Relaxed crystal structures

K2FeF5 (C2/m), relaxed in r2SCAN+U:
{"group": "C2/m", "cell": {"a": 13.051, "b": 5.716, "c": 7.259, "beta": 118.4}, "sites": [["K", "4i", 0.0276, 0, 0.7542], ["K", "4i", 0.3329, 0, 0.7282], ["Fe", "4i", 0.313, 0, 0.2224], ["F", "4e", 0.25, 0.25, 0], ["F", "4i", 0.1576, 0, 0.1937], ["F", "4i", 0.4438, 0, 0.1708], ["F", "8j", 0.1357, 0.2579, 0.5748]]}

K2FeF6 (I4/mmm), relaxed in r2SCAN+U:
{"group": "I4/mmm", "cell": {"a": 5.567, "c": 8.735}, "sites": [["Fe", "2a", 0, 0, 0], ["K", "4d", 0, 0.5, 0.25], ["F", "4e", 0, 0, 0.2216], ["F", "8h", 0.2276, 0.2276, 0]]}

Cs3Fe2F9 (P63/mmc), relaxed in r2SCAN+U:
{"group": "P6_3/mmc", "cell": {"a": 6.341, "c": 14.754}, "sites": [["Cs", "2c", "1/3", "2/3", 0.25], ["Cs", "4f", "1/3", "2/3", 0.5688], ["Fe", "4e", 0, 0, 0.1513], ["F", "6h", 0.867, 0.734, 0.25], ["F", "12k", 0.151, 0.302, 0.093]]}

CaFeF5 (P21/c), relaxed in r2SCAN+U:
{"group": "P2_1/c", "cell": {"a": 5.494, "b": 10.118, "c": 7.601, "beta": 109.79}, "sites": [["Ca", "4e", 0.0308, 0.02, 0.2549], ["Fe", "4e", 0.3934, 0.2457, 0.6], ["F", "4e", 0.104, 0.1196, 0.5551], ["F", "4e", 0.1434, 0.1117, 0.0037], ["F", "4e", 0.3254, 0.64, 0.3615], ["F", "4e", 0.3467, 0.2023, 0.3371], ["F", "4e", 0.3867, 0.6004, 0.8089]]}
